Relaxed structures: MgTe/CdTe on CdS0.1875Te0.8125(001)

Each layer is strained to the substrate's lattice, and an alloy is one quasirandom cell.

Bulk MgTe, strained in its (001) plane (MgTe), relaxed in r2SCAN+rVV10:
{"group": "I-4m2", "cell": {"a": 4.528, "c": 6.512}, "sites": [["Mg", "2a", 0, 0, 0], ["Te", "2d", 0, 0.5, 0.75]]}

A superlattice of the two layers (6 Cd, 6 Mg and 12 Te atoms), relaxed in r2SCAN:
24
Lattice="4.5276 0 0 0 4.5276 0 0 0 39.6207" pbc="T T T"
Mg 0 0 0.83
Te 2.264 0 2.453
Mg 2.264 2.264 4.076
Te 0 2.264 5.699
Mg 0 0 7.322
Te 2.264 0 8.945
Mg 2.264 2.264 10.568
Te 0 2.264 12.19
Mg 0 0 13.813
Te 2.264 0 15.434
Mg 2.264 2.264 17.055
Te 0 2.264 18.664
Cd 0 0 20.353
Te 2.264 0 22.033
Cd 2.264 2.264 23.712
Te 0 2.264 25.392
Cd 0 0 27.071
Te 2.264 0 28.751
Cd 2.264 2.264 30.43
Te 0 2.264 32.11
Cd 0 0 33.79
Te 2.264 0 35.47
Cd 2.264 2.264 37.151
Te 0 2.264 38.841
